Relaxed structures: amorphous SiO2/HfO2 with an oxide layer of 50% Pr and 50% Sr

Each slab has the added oxide between SiO2 below and HfO2 above. Learned potentials melted, quenched and relaxed it. DFT then relaxed only its middle, for up to 12 steps.

A slab (Hf24O106Pr4Si24Sr4), relaxed in r2SCAN:
162
Lattice="10.5 0 0 0 10.5 0 0 0 30" pbc="T T F"
O 4.485 0.013 5.15
O 4.401 7.62 5.213
O 4.502 2.638 5.696
Si 3.951 9.093 5.749
O 2.312 8.982 5.79
O 3.802 5.15 5.892
Si 5.057 1.201 6.147
O 6.688 1.162 6.312
O 2.048 3.235 6.524
Si 3.596 3.694 6.541
Si 4.222 6.594 6.493
O 0.42 6.954 6.927
Si 1.615 8.083 6.999
O 10.227 4.294 7.15
O 8.996 0.065 7.199
O 5.656 6.439 7.236
O 4.698 9.013 7.213
O 8.428 6.353 7.425
O 2.917 7.122 7.408
Si 7.608 0.792 7.628
Si 0.862 3.185 7.625
O 4.47 0.941 7.664
Si 9.959 5.845 7.666
O 0.477 1.61 7.807
O 0.916 9.347 7.8
Si 10.395 0.1 8.061
O 4.059 3.789 8.088
Si 6.963 6.134 8.128
O 6.933 4.547 8.418
Si 5.059 10.08 8.36
O 8.03 2.126 8.499
O 6.671 10.283 8.527
O 1.39 3.783 9.051
Si 7.161 3.223 9.297
O 10.243 5.771 9.281
O 6.922 7.096 9.42
O 9.938 0.14 9.61
O 5.768 2.441 9.561
Si 4.416 3.341 9.572
O 4.46 9.762 9.812
Si 0.695 4.758 10.151
O 4.8 4.702 10.372
O 3.403 2.508 10.479
O 2.532 7.957 10.465
O 8.99 8.447 10.543
O 7.694 3.65 10.755
Si 7.657 7.554 10.793
O 1.837 5.548 10.942
Si 3.284 9.32 10.883
O 2.277 0.062 10.987
Si 9.462 9.93 10.963
O 10.364 3.908 11.249
O 8.158 6.185 11.536
Si 2.456 6.855 11.68
O 8.294 0.235 11.799
O 6.681 8.326 11.774
Si 4.621 5.014 11.945
Si 7.655 4.716 11.959
Si 3.203 2.485 12.102
O 4.014 6.476 12.087
O 0.111 10.04 12.062
Pr 5.837 0.059 12.302
O 1.632 2.082 12.282
O 3.942 9.146 12.314
Si 1.439 0.425 12.357
O 6.141 4.963 12.594
O 3.609 3.978 12.659
Si 10.161 3.544 12.833
O 4.148 1.532 12.95
O 1.678 7.313 12.987
O 8.633 4.219 13.132
O 9.796 1.994 13.208
Si 8.571 0.906 13.35
O 7.149 1.627 13.558
O 1.803 0.056 13.854
O 0.655 4.18 13.876
Pr 6.531 7.323 13.97
O 5.71 9.497 14.315
O 8.934 10.498 14.603
Pr 0.501 6.323 14.699
Pr 3.334 9.025 14.702
O 8.802 6.856 14.766
O 4.405 6.904 14.959
Sr 4.106 2.277 15.549
Sr 7.881 3.094 15.462
Sr 0.558 0.868 15.814
O 6.645 5.127 15.865
O 1.627 7.913 15.946
Sr 6.993 10.104 16.257
O 6.67 7.618 16.352
O 2.978 0.256 16.503
O 6.204 1.952 16.644
Hf 5.055 6.089 16.587
Hf 8.21 6.302 16.622
O 3.946 4.431 16.701
O 9.329 4.595 16.734
O 9.109 1.726 17.344
O 1.205 3.139 17.403
O 9.859 7.316 17.598
Hf 1.231 8.131 17.837
O 0.446 10.014 17.841
O 3.867 2.221 18.14
O 2.297 6.052 18.17
Hf 10.012 3.5 18.308
Hf 2.769 4.022 18.338
O 3.186 8.673 18.29
O 5.349 10.487 18.41
Hf 3.337 0.192 18.516
O 5.169 6.81 18.523
O 7.905 9.341 18.464
Hf 5.885 2.124 18.591
O 7.745 6.158 18.656
Hf 9.341 0.362 18.847
O 6.722 3.825 19.193
Hf 8.869 7.704 19.341
Hf 3.405 7.038 19.561
O 0.052 4.733 19.729
O 7.282 1.063 19.831
O 10.104 1.923 19.811
O 4.199 4.757 19.796
Hf 6.207 5.598 19.904
Hf 6.424 9.641 20.007
O 2.146 3.091 20.136
O 1.562 7.745 20.076
O 9.808 9.381 20.177
O 2.231 0.328 20.333
O 4.889 1.985 20.523
O 7.231 7.792 20.633
O 4.617 9.634 20.805
O 9.796 6.9 20.95
Hf 0.999 1.728 21.295
O 4.429 6.9 21.278
Hf 3.639 3.455 21.466
Hf 0.557 5.252 21.685
O 6.985 5.45 21.774
Hf 0.489 8.659 21.752
Hf 6.33 1.739 21.879
O 7.15 10.167 21.916
O 2.605 5.038 22.061
O 0.198 3.371 22.342
Hf 3.508 10.447 22.296
O 0.157 0.203 22.438
Hf 8.371 6.99 22.377
O 2.756 1.875 22.468
O 8.178 2.078 22.634
O 5.39 3.499 22.57
O 2.223 9.002 22.599
O 1.137 6.913 22.847
Hf 3.228 7.071 22.851
O 9.313 8.669 22.994
O 5.225 0.689 23.12
O 9.434 5.412 23.083
Hf 6.264 9.254 23.533
Hf 8.946 0.328 23.554
Hf 6.032 5.212 23.593
O 4.345 8.803 23.551
O 6.83 7.282 23.703
Hf 9.071 3.454 23.768
O 4.278 5.943 24.095
O 7.416 4.213 24.567
O 9.669 1.799 24.673
O 7.504 10.135 24.724

A slab (Hf24O106Pr4Si24Sr4), relaxed in r2SCAN:
162
Lattice="10.5 0 0 0 10.5 0 0 0 29" pbc="T T F"
O 0.985 2.749 5.057
O 1.237 5.369 5.184
O 4.037 5.784 5.255
O 2.121 0.061 5.431
O 10.129 0.573 5.432
O 2.299 7.861 5.409
O 9.185 4.072 5.64
O 6.572 4.59 5.743
Si 2.515 6.272 5.732
O 8.583 8.67 5.736
Si 1.067 1.28 5.766
O 7.373 2.01 5.819
Si 0.334 4.105 5.754
O 6.233 7.219 5.803
Si 5.492 5.781 6.069
Si 7.741 3.559 6.271
Si 1.964 9.177 6.306
Si 9.562 9.841 6.344
O 6.373 9.893 6.276
Si 7.108 8.425 6.435
Si 7.122 0.737 6.834
O 0.416 9.106 6.856
O 1.441 1.63 7.335
O 2.531 6.176 7.349
O 8.574 0.166 7.361
O 0.587 4.054 7.355
O 5.068 5.57 7.629
O 2.905 9.26 7.632
O 7.752 3.458 7.926
O 3.155 3.699 7.9
O 7.347 8.009 7.995
O 6.284 1.317 8.091
Si 1.657 3.068 8.071
Si 3.575 5.255 8.184
O 10.015 7.255 8.83
Si 7.052 2.457 9.05
Si 8.522 7.826 9.128
Si 2.455 9.344 9.217
O 0.962 10.061 9.447
O 2.065 7.768 9.605
O 1.383 3.101 9.666
O 8.287 1.663 9.775
O 3.441 5.39 9.773
O 8.758 9.315 9.782
O 3.618 10.136 9.954
Si 0.641 7.134 10.058
O 6.043 2.957 10.167
O 7.917 6.792 10.197
Si 10.234 9.711 10.441
O 0.606 5.587 10.532
Sr 3.592 2.354 10.719
O 5.405 6.685 10.832
Si 0.721 3.995 10.945
Sr 5.844 9.858 10.877
Si 9.024 1.83 11.218
O 9.784 3.278 11.152
Si 4.087 5.776 11.23
O 0.106 8.265 11.188
O 9.989 0.489 11.393
Si 6.914 6.731 11.438
O 4.453 4.427 11.982
O 3.09 6.796 12.041
O 1.65 3.765 12.201
O 8.026 1.807 12.437
O 6.978 8.041 12.405
O 5.084 1.109 12.464
O 7.199 5.561 12.516
O 2.493 1.094 12.623
O 4.04 9.279 12.586
Pr 6.332 3.237 12.826
Si 3.805 0.334 13.128
Si 3.44 7.872 13.218
O 4.67 7.239 14.054
O 2.196 8.309 14.131
Hf 6.525 6.791 14.155
Pr 1.956 2.681 14.276
Sr 9.833 9.021 14.437
O 3.78 0.335 14.763
O 6.238 4.943 14.906
O 3.878 3.566 15.103
O 6.238 2.406 15.207
O 7.577 8.009 15.273
O 0.977 0.389 15.365
O 8.806 0.496 15.648
Si 5.375 3.745 15.642
O 0.127 2.713 15.773
Hf 2.373 9.406 15.884
Pr 5.957 0.052 15.955
Si 10.205 1.175 16.097
O 0.669 8.405 16.344
O 4.317 8.857 16.379
O 5.491 3.968 17.239
Sr 7.778 2.795 17.557
Pr 7.854 7.725 17.658
O 10.177 1.226 17.765
O 5.588 1.422 17.844
O 2.395 9.47 17.94
O 2.571 1.63 18.036
O 2.516 4.168 17.988
O 9.815 6.59 18.05
O 5.764 6.725 17.987
O 9.704 3.948 18.079
O 2.575 6.967 18.138
O 6.348 9.457 18.142
Hf 4.279 8.115 18.301
Hf 4.135 2.928 18.38
Hf 0.881 3.011 18.38
Hf 0.714 8.109 18.415
O 9.357 9.208 18.516
O 7.585 4.359 19.407
Hf 5.923 0.341 19.534
Hf 2.535 0.252 19.569
Hf 9.722 0.285 19.592
Hf 9.497 5.338 19.564
Hf 2.544 5.556 19.594
Hf 6.058 5.585 19.64
O 4.259 9.61 19.704
O 7.826 1.159 19.823
O 4.371 4.356 19.755
O 0.857 4.34 19.916
O 0.889 9.601 19.91
O 0.805 1.664 20.025
O 7.776 6.838 20.028
O 4.291 1.65 20.055
O 0.841 6.855 20.089
O 4.276 6.897 20.1
O 2.548 0.441 21.714
O 6.057 0.445 21.712
O 9.558 0.444 21.708
O 2.546 5.693 21.716
O 6.055 5.698 21.712
O 9.553 5.697 21.719
O 2.551 2.965 21.914
O 6.054 2.969 21.904
O 9.552 2.972 21.906
O 2.561 8.218 21.911
O 6.06 8.221 21.903
O 9.563 8.219 21.911
Hf 0.8 1.851 22.197
Hf 4.303 1.854 22.2
Hf 7.805 1.853 22.193
Hf 0.81 7.102 22.204
Hf 4.31 7.105 22.198
Hf 7.81 7.104 22.199
Hf 2.552 4.437 23.299
Hf 6.055 4.439 23.294
Hf 9.552 4.437 23.299
Hf 2.561 9.687 23.3
Hf 6.063 9.687 23.294
Hf 9.563 9.69 23.295
O 0.804 0.476 23.669
O 4.306 0.478 23.668
O 7.814 0.478 23.663
O 0.798 3.285 23.726
O 4.306 3.289 23.724
O 7.802 3.288 23.722
O 0.804 5.726 23.676
O 4.302 5.729 23.666
O 7.801 5.73 23.671
O 0.815 8.534 23.732
O 4.316 8.537 23.726
O 7.809 8.537 23.724

A slab (Hf24O106Pr4Si24Sr4), relaxed in r2SCAN:
162
Lattice="10.5 0 0 0 10.5 0 0 0 29" pbc="T T F"
O 5.09 1.649 5.241
O 3.092 10.142 5.223
O 2.459 2.173 5.256
O 7.808 2.2 5.505
O 2.63 7.328 5.53
Si 3.602 1.123 5.726
O 10.441 2.784 5.821
O 6.095 4.151 5.767
O 2.141 4.635 5.914
O 9.418 0.23 5.984
Si 6.279 2.517 5.957
O 0.182 6.115 5.976
Si 3.26 8.761 6.073
Si 1.507 3.139 6.153
Si 9.194 1.832 6.282
Si 1.749 6.162 6.306
O 4.846 8.746 6.297
O 8.343 5.433 6.413
O 9.32 8.074 6.54
O 6.265 6.781 6.713
Si 6.777 5.261 6.758
O 7.219 9.412 6.836
Si 9.443 6.507 6.912
Si 8.832 9.543 6.936
Si 6.088 8.315 7.203
O 3.617 1.126 7.357
O 6.202 2.205 7.556
O 2.619 8.9 7.551
O 1.699 2.822 7.748
O 8.988 1.961 7.907
O 1.749 6.509 7.914
O 6.53 4.688 8.257
Si 3.077 2.262 8.384
O 9.324 9.931 8.435
O 4.138 3.494 8.484
O 9.465 6.393 8.543
Si 5.746 3.326 8.634
Si 2.61 7.685 8.626
O 5.972 8.357 8.836
O 3.969 6.852 8.939
Si 9.443 0.905 9.089
O 0.517 0.995 9.356
Si 5.464 6.952 9.804
O 2.819 1.71 9.881
O 7.1 6.526 9.864
Sr 0.613 4.41 10.028
Si 8.731 6.845 9.991
O 1.958 8.166 10.019
O 6.146 2.914 10.129
O 8.544 1.088 10.383
O 5.1 5.453 10.537
O 8.811 8.333 10.494
Si 1.449 1.215 10.671
Pr 7.03 9.833 10.769
O 9.325 5.665 10.917
O 2.462 5.082 11.088
O 5.326 7.898 11.255
O 5.254 0.777 11.397
O 0.766 2.348 11.546
Si 3.932 4.906 11.535
Si 1.75 8.674 11.541
O 1.595 10.289 11.488
Si 5.636 2.289 11.625
Sr 7.3 4.777 11.604
O 4.474 3.455 12.089
O 0.591 7.824 12.268
O 3.049 8.337 12.521
O 6.854 2.626 12.612
Si 4.492 7.599 12.61
Sr 9.194 1.75 12.797
O 4.237 5.983 12.841
O 7.714 10.196 12.943
Si 10.325 7.299 13.613
O 8.836 7.934 13.666
O 10.308 5.686 13.813
O 7.738 5.132 13.882
O 5.09 8.03 14.058
Si 8.49 9.467 14.113
O 9.836 10.348 14.464
Sr 5.543 4.524 14.626
Si 9.115 4.821 14.632
O 9.276 3.204 14.782
O 0.621 7.973 14.873
Pr 2.834 7.487 15.239
O 7.675 9.339 15.533
Hf 6.138 8.07 15.853
O 2.411 9.638 15.935
O 5.498 2.679 16.058
O 3.469 5.456 16.116
O 6.541 6.242 16.084
Hf 0.378 9.771 16.117
O 9.19 5.371 16.171
Pr 7.874 2.383 16.698
Pr 3.351 2.548 16.759
O 4.577 8.376 17.016
O 9.499 0.515 17.179
O 9.987 8.413 17.36
O 1.438 0.532 17.605
Hf 8.066 6.008 17.621
O 6.887 0.507 17.716
O 1.486 4.209 17.653
O 2.058 7.563 17.721
O 7.18 7.925 17.789
O 7.183 4.273 17.861
Hf 2.91 5.603 18.032
Hf 3.008 9.607 18.005
O 4.06 0.867 18.074
Hf 8.332 9.615 18.083
O 4.041 3.85 18.472
O 9.569 2.643 18.775
O 9.7 6.027 18.882
O 4.514 6.206 19.12
Hf 0.472 7.749 19.138
Hf 0.214 0.962 19.154
Hf 0.298 4.17 19.219
Hf 5.644 0.636 19.258
Hf 5.76 4.351 19.283
Hf 5.665 7.798 19.281
O 4.434 9.352 19.483
O 9.662 9.656 19.548
O 1.718 9.409 19.631
O 6.457 2.472 19.717
O 1.621 5.975 19.721
O 6.96 6.081 19.702
O 1.476 2.488 19.762
O 6.961 9.521 19.758
O 0.45 0.763 21.357
O 5.699 0.758 21.369
O 0.445 4.259 21.358
O 5.695 4.253 21.371
O 5.696 7.749 21.37
O 0.447 7.761 21.359
O 2.979 0.758 21.553
O 8.227 0.756 21.563
O 2.975 4.262 21.555
O 8.222 4.253 21.571
O 2.976 7.761 21.555
O 8.225 7.755 21.566
Hf 1.861 2.509 21.836
Hf 1.86 6.01 21.839
Hf 1.861 9.51 21.839
Hf 7.11 2.503 21.858
Hf 7.11 6.004 21.857
Hf 7.114 9.505 21.853
Hf 4.445 0.756 22.95
Hf 9.702 0.757 22.948
Hf 9.702 4.254 22.95
Hf 9.7 7.756 22.949
Hf 4.443 4.258 22.951
Hf 4.444 7.757 22.951
O 0.497 2.51 23.315
O 5.74 2.504 23.33
O 0.496 6.008 23.316
O 5.741 6.002 23.33
O 0.496 9.512 23.314
O 5.74 9.506 23.32
O 3.298 2.509 23.366
O 8.555 2.503 23.383
O 3.298 6.011 23.37
O 8.556 6.008 23.379
O 3.297 9.508 23.373
O 8.554 9.508 23.379

A slab (Hf24O106Pr4Si24Sr4), relaxed in r2SCAN:
162
Lattice="10.5 0 0 0 10.5 0 0 0 29" pbc="T T F"
O 4.387 8.602 5.143
O 2.157 7.042 5.283
O 7.006 9.18 5.308
O 1.742 9.541 5.361
O 4.971 0.527 5.553
O 9.665 8.575 5.57
Si 2.89 8.423 5.718
Si 5.517 9.542 5.859
O 5.868 2.868 5.997
O 2.182 4.626 6.022
O 10.315 5.756 5.962
O 10.125 0.453 6.09
O 7.888 6.806 6.066
Si 8.16 8.385 6.141
O 8.047 4.34 6.167
Si 0.329 9.527 6.18
O 3.144 2.26 6.305
Si 1.388 6 6.26
Si 4.702 1.822 6.464
O 0.4 2.81 6.481
Si 8.85 5.644 6.631
Si 1.938 3.24 6.785
Si 7.188 3.207 6.889
O 8.286 2.009 7.044
Si 9.874 1.693 7.062
O 3.113 8.473 7.335
O 5.635 9.435 7.473
O 8.072 8.752 7.736
O 0.643 9.047 7.718
O 1.496 6.551 7.791
O 4.987 1.571 8.056
O 8.966 5.626 8.254
Si 1.843 8.073 8.259
O 1.97 3.516 8.37
O 6.578 3.609 8.359
O 10.328 1.296 8.547
Si 6.776 9.222 8.6
Si 5.431 2.714 9.134
O 7.102 0.053 9.439
O 6.59 7.997 9.731
O 4.122 3.486 9.778
O 9.629 3.692 9.785
Si 9.235 5.27 9.774
O 1.98 7.87 9.842
Si 10.43 2.272 9.883
Si 2.466 3.713 9.91
O 10.4 6.211 10.349
O 6.132 2.163 10.501
O 1.427 2.569 10.486
O 2.307 5.234 10.482
O 7.876 5.701 10.547
Si 1.415 6.609 10.772
Si 6.545 0.607 10.854
O 9.681 1.359 10.931
Si 7.105 7.085 11.02
O 5.243 10.297 11.278
O 7.572 0.537 12.084
O 5.998 6.5 12.069
O 8.009 7.94 12.089
Sr 5.17 4.137 12.177
O 1.329 7.225 12.24
Si 9.054 1.133 12.384
O 2.879 3.186 12.544
O 2.968 10.131 12.521
Si 4.532 10.075 12.737
O 10.066 0.128 13.108
O 8.905 2.556 13.123
Pr 9.987 8.315 13.286
O 5.063 8.674 13.386
Pr 1.794 1.244 13.646
O 5.028 0.691 13.833
Si 2.533 4.135 13.849
O 1.069 4.801 13.889
O 3.765 5.219 13.894
Hf 6.644 7.471 13.89
O 6.615 3.657 14.011
Sr 2.977 7.543 14.004
Si 7.966 2.922 14.43
O 8.52 6.929 14.813
O 7.327 9.184 14.773
O 1.824 9.696 14.87
O 2.646 3.054 15.101
O 7.726 1.458 15.197
Hf 6.15 0.326 15.425
O 8.86 3.679 15.512
O 9.957 8.96 15.546
O 5.759 6.962 15.621
Pr 10.364 5.421 15.747
Sr 5.003 4.373 15.79
O 1.624 6.977 15.835
O 0.379 1.059 15.97
Si 0.674 9.969 15.963
O 5.344 1.72 16.514
Hf 8.229 8.356 16.466
O 6.423 9.38 17.171
Pr 9.036 2.228 17.419
O 3.737 6.232 17.427
Sr 2.073 2.305 17.495
O 1.122 9.445 17.462
O 0.265 3.944 17.573
Hf 5.349 7.465 17.601
O 6.91 3.897 17.724
Hf 1.978 7.452 17.661
O 3.739 8.757 17.709
O 8.871 9.916 17.711
O 3.989 3.7 17.874
O 7.475 6.967 17.882
O 0.024 6.643 17.985
Hf 5.485 2.415 18.38
O 3.939 1.161 18.855
O 0.127 1.306 18.899
O 7.167 1.307 18.871
Hf 7.157 5.16 19.225
Hf 7.322 9.905 19.161
Hf 0.098 9.961 19.219
Hf 0.387 5.035 19.26
Hf 3.705 5.081 19.291
O 5.429 6.304 19.3
O 2.093 6.312 19.383
Hf 3.735 9.859 19.384
O 8.969 4.286 19.692
O 5.545 9.04 19.743
O 2.003 3.818 19.798
O 1.919 9.116 19.817
O 5.561 3.824 19.905
O 8.949 9.006 19.934
O 0.237 5.012 21.477
O 3.738 5.012 21.479
O 7.24 5.009 21.478
O 0.246 10.263 21.473
O 3.745 10.258 21.474
O 7.239 10.261 21.476
O 0.238 2.486 21.671
O 3.741 2.484 21.665
O 7.236 2.483 21.669
O 0.235 7.735 21.672
O 3.739 7.733 21.675
O 7.243 7.731 21.666
Hf 1.989 3.601 21.957
Hf 5.488 3.603 21.959
Hf 8.987 3.601 21.96
Hf 1.988 8.849 21.957
Hf 5.492 8.849 21.958
Hf 8.988 8.851 21.957
Hf 0.24 1.014 23.058
Hf 3.741 1.014 23.056
Hf 7.238 1.016 23.06
Hf 0.234 6.264 23.063
Hf 3.736 6.263 23.064
Hf 7.239 6.265 23.061
O 1.986 4.968 23.433
O 5.485 4.971 23.434
O 8.986 4.971 23.433
O 1.993 10.218 23.428
O 5.492 10.221 23.431
O 8.993 10.224 23.425
O 1.993 2.159 23.481
O 5.486 2.164 23.487
O 8.987 2.164 23.487
O 1.982 7.41 23.487
O 5.491 7.412 23.485
O 8.985 7.416 23.492

A slab (Hf24O106Pr4Si24Sr4), relaxed in r2SCAN:
162
Lattice="10.5 0 0 0 10.5 0 0 0 29" pbc="T T F"
O 2.104 0.169 5.23
O 1.002 2.716 5.168
O 2.278 7.878 5.189
O 9.487 4.816 5.285
O 1.642 5.239 5.296
O 3.65 2.209 5.433
O 10.461 9.365 5.492
Si 0.465 4.179 5.71
Si 2.14 1.703 5.782
Si 1.547 9.244 5.771
O 7.857 9.764 5.838
O 6.905 5.936 5.933
O 4.192 6.049 5.875
Si 2.596 6.413 5.894
O 9.032 7.354 5.875
O 5.622 3.816 6.032
Si 8.516 5.862 6.146
O 6.033 1.217 6.204
Si 9.152 8.893 6.304
Si 4.952 2.414 6.38
Si 5.515 5.344 6.547
Si 6.982 0.121 6.907
O 0.287 3.91 7.3
O 2.01 1.713 7.418
O 2.138 6.531 7.449
O 1.738 9.137 7.375
O 8.753 5.523 7.71
O 6.092 9.52 7.737
O 8.085 0.843 7.89
O 4.447 2.524 7.931
O 9.304 9.105 7.939
O 5.449 5.414 8.183
O 3.814 0.083 8.298
Si 2.284 7.912 8.272
Si 9.769 4.477 8.4
Si 3.244 1.565 8.461
O 3.886 8.082 8.52
Si 4.805 9.402 8.707
O 8.771 3.285 8.942
Si 8.901 10.34 8.923
O 0.073 5.259 9.546
O 1.442 7.651 9.635
O 9.971 0.744 9.749
Si 5.545 5.144 9.764
O 2.89 1.995 9.93
O 6.719 1.46 10.107
Si 7.673 2.819 10.059
O 6.554 3.952 10.144
O 7.948 9.696 10.08
O 4.019 4.787 10.154
O 5.316 9.637 10.219
Si 0.659 6.439 10.512
Si 6.65 10.435 10.691
O 6.021 6.3 10.83
Si 9.93 1.561 11.211
O 0.729 2.543 11.246
Si 2.286 2.173 11.393
O 8.626 2.565 11.353
O 1.863 5.692 11.359
Si 3.231 4.948 11.548
O 10.197 7.058 11.574
O 3.067 3.415 12.133
O 2.522 0.802 12.171
O 6.567 10.365 12.315
O 9.882 0.568 12.424
Si 5.773 6.297 12.454
O 4.206 5.703 12.619
Sr 0.648 8.975 12.681
O 5.916 7.807 12.979
O 4.098 9.566 13.192
Si 5.697 9.37 13.35
O 6.537 5.383 13.533
Si 3.099 0.286 13.644
O 9.44 9.064 14.142
Pr 5.005 3.485 14.169
Pr 8.396 0.642 14.335
O 3.954 1.446 14.335
Sr 9.864 5.165 14.496
O 1.845 10.346 14.49
O 1.694 4.526 14.832
O 6.291 9.709 14.778
O 6.768 2.553 15.161
O 9.415 2.591 15.254
O 0.859 7.151 15.293
Sr 1.481 2.207 15.594
O 8.398 6.977 15.781
O 4.293 4.694 15.94
Pr 6.183 6.622 15.897
Hf 9.773 8.331 15.886
Hf 2.33 5.96 15.977
O 8.924 10.19 16.441
O 3.852 7.375 16.459
Sr 5.037 0.255 16.599
Hf 8.097 3.176 16.711
O 9.452 4.688 16.962
O 3.582 2.114 17.15
O 6.688 4.74 17.287
O 0.873 1.39 17.661
O 6.202 2.128 17.721
O 1.55 5.571 17.743
O 6.066 8.562 17.737
Hf 4.725 3.63 17.763
O 0.177 8.799 17.788
Hf 9.856 0.269 18.123
O 8.692 1.954 18.177
Hf 4.266 7.745 18.402
O 4.638 5.649 18.471
O 3.085 9.465 18.552
Hf 9.771 5.329 18.82
O 8.136 6.888 19.048
Pr 2.48 1.4 19.201
O 3.31 3.57 19.301
O 8.292 4.22 19.426
Hf 6.654 5.385 19.377
Hf 1.388 8.6 19.391
Hf 7.182 8.691 19.436
Hf 7.078 1.676 19.462
O 8.308 10.331 19.459
Hf 2.294 5.207 19.584
O 2.868 7.17 19.728
O 5.789 0.119 19.848
O 0.548 4.053 19.802
O 5.831 3.509 19.855
O 0.321 6.906 19.904
O 0.581 10.432 19.898
O 5.707 7.28 19.974
O 6.917 1.844 21.545
O 6.92 5.351 21.547
O 1.67 1.848 21.557
O 1.673 5.346 21.563
O 1.67 8.841 21.556
O 6.918 8.843 21.551
O 4.39 1.837 21.745
O 9.646 1.847 21.746
O 9.645 8.844 21.745
O 4.395 5.339 21.754
O 9.647 5.343 21.751
O 4.394 8.837 21.751
Hf 0.261 0.094 22.036
Hf 5.508 0.089 22.034
Hf 0.263 3.595 22.045
Hf 5.506 3.588 22.029
Hf 0.264 7.094 22.042
Hf 5.512 7.089 22.039
Hf 2.926 1.836 23.142
Hf 8.173 1.843 23.13
Hf 2.929 5.337 23.147
Hf 8.173 5.343 23.134
Hf 2.926 8.835 23.142
Hf 8.176 8.844 23.133
O 1.634 0.093 23.508
O 6.882 0.099 23.503
O 1.634 3.588 23.52
O 6.881 3.596 23.496
O 1.634 7.095 23.519
O 6.883 7.095 23.513
O 4.077 0.086 23.567
O 9.323 0.094 23.559
O 4.077 3.583 23.564
O 9.321 3.592 23.566
O 4.077 7.085 23.569
O 9.323 7.095 23.56

A slab (Hf24O106Pr4Si24Sr4), relaxed in r2SCAN:
162
Lattice="10.5 0 0 0 10.5 0 0 0 29" pbc="T T F"
O 3.56 4.599 5.011
O 1.228 3.155 5.214
O 5.62 2.829 5.337
O 6.222 5.467 5.265
O 1.014 5.761 5.364
O 0.452 0.403 5.608
O 6.392 0.08 5.722
Si 5.069 4.354 5.657
Si 2.032 4.522 5.663
O 8.871 6.285 5.679
O 6.923 8.059 5.786
O 0.21 8.219 5.869
Si 7.275 6.494 6.02
Si 0.953 1.858 6.175
Si 10.4 6.647 6.165
Si 6.131 1.59 6.289
Si 10.399 9.663 6.541
Si 7.186 9.444 6.601
O 8.786 9.761 6.712
O 2.431 1.623 6.784
O 7.603 1.926 6.848
O 10.278 2.245 7.229
O 4.848 4.446 7.264
O 2.263 4.556 7.275
O 5.017 1.381 7.443
O 8.531 4.134 7.604
O 7.056 6.276 7.612
Si 8.781 2.547 7.736
O 0.083 6.417 7.775
Si 3.51 1.493 7.976
O 0.661 9.747 7.987
O 6.623 9.384 8.136
Si 3.548 4.322 8.233
Si 7.683 5.137 8.543
O 3.064 0.186 8.786
O 3.448 2.837 8.881
O 8.627 2.175 9.295
Si 10.079 6.739 9.273
Si 1.609 10.139 9.284
O 3.453 5.407 9.401
O 6.776 4.088 9.501
O 8.698 5.879 9.59
O 9.719 8.288 9.599
Si 6.389 9.98 9.657
O 6.365 1.139 9.787
O 0.99 0.884 10.125
Si 7.248 2.503 10.117
O 0.863 6.286 10.093
O 1.852 8.909 10.316
O 5.107 9.348 10.41
Si 2.274 5.613 10.515
O 7.579 9.379 10.563
Si 9.06 8.934 10.956
O 1.826 4.191 11.09
O 2.962 6.723 11.454
O 9.619 10.368 11.525
Si 0.324 1.016 11.615
O 7.37 2.777 11.665
Si 2.294 8.188 11.726
O 10.37 2.594 11.858
Pr 6.427 5.379 11.963
O 9.066 7.657 11.967
Si 5.094 8.986 12.051
Si 0.797 3.917 12.359
O 5.701 7.535 12.387
O 3.465 9.056 12.423
O 10.367 5.307 12.549
O 4.825 4.021 12.713
O 1.026 7.862 12.674
O 1.254 0.624 12.85
O 5.72 10.235 12.86
Si 10.198 6.929 12.965
Sr 3.564 1.627 13.176
Pr 7.456 1.1 13.436
O 1.724 3.574 13.575
O 6.714 4.91 14.189
Si 5.385 3.896 14.276
O 9.649 7.035 14.429
O 9.143 0.054 14.529
O 5.814 2.341 14.482
Hf 0.6 0.929 14.936
O 2.555 1.411 15.261
O 4.319 4.506 15.316
O 10.397 2.619 15.484
Sr 8.995 4.808 15.667
Sr 5.454 6.706 15.705
Pr 2.04 3.744 16.001
Pr 9.202 8.646 16.151
O 0.594 5.535 16.432
O 7.582 6.763 16.505
O 0.583 10.322 16.579
Sr 3.98 0.893 17.57
O 6.008 10.014 17.903
O 1.826 2.145 17.99
O 5.907 2.218 18.137
O 5.582 4.948 18.145
O 9.572 7.559 18.143
O 8.931 10.111 18.091
O 9.048 2.165 18.23
O 2.444 4.723 18.151
O 9.029 4.98 18.152
O 5.417 7.392 18.15
Hf 0.184 0.954 18.328
O 2.221 7.3 18.271
Hf 0.491 6.019 18.353
Hf 7.305 6.097 18.471
Hf 7.35 0.854 18.652
Hf 3.904 6.018 18.789
O 3.73 9.769 19.35
O 0.556 9.883 19.546
Hf 5.581 8.865 19.564
Hf 2.195 3.315 19.722
Hf 5.632 3.436 19.712
Hf 9.113 3.568 19.734
Hf 9.187 8.758 19.736
O 0.444 4.572 19.789
Hf 2.156 8.63 19.796
O 7.346 4.632 19.962
O 7.472 7.41 19.997
O 3.875 2.135 20.096
O 7.351 9.92 20.094
O 0.378 2.062 20.165
O 3.927 4.639 20.178
O 0.391 7.378 20.242
O 7.392 2.135 20.252
O 3.918 7.395 20.271
O 2.16 8.515 21.848
O 5.653 8.519 21.848
O 2.144 3.266 21.855
O 5.647 3.27 21.852
O 9.138 3.272 21.856
O 9.146 8.52 21.854
O 2.149 0.74 22.044
O 5.653 0.743 22.043
O 9.151 0.742 22.046
O 2.152 5.988 22.047
O 5.652 5.99 22.05
O 9.152 5.994 22.057
Hf 0.4 1.856 22.337
Hf 3.9 1.857 22.332
Hf 7.4 1.862 22.335
Hf 0.405 7.104 22.337
Hf 3.904 7.106 22.334
Hf 7.401 7.109 22.34
Hf 2.15 4.52 23.44
Hf 5.649 4.52 23.44
Hf 9.148 4.521 23.444
Hf 2.154 9.768 23.432
Hf 5.653 9.771 23.432
Hf 9.152 9.773 23.437
O 0.394 3.224 23.81
O 3.899 3.226 23.807
O 7.393 3.228 23.812
O 0.409 8.474 23.804
O 3.908 8.477 23.805
O 7.398 8.479 23.812
O 0.402 0.415 23.863
O 3.901 0.419 23.857
O 7.404 0.422 23.86
O 0.404 5.666 23.869
O 3.898 5.67 23.865
O 7.399 5.671 23.869
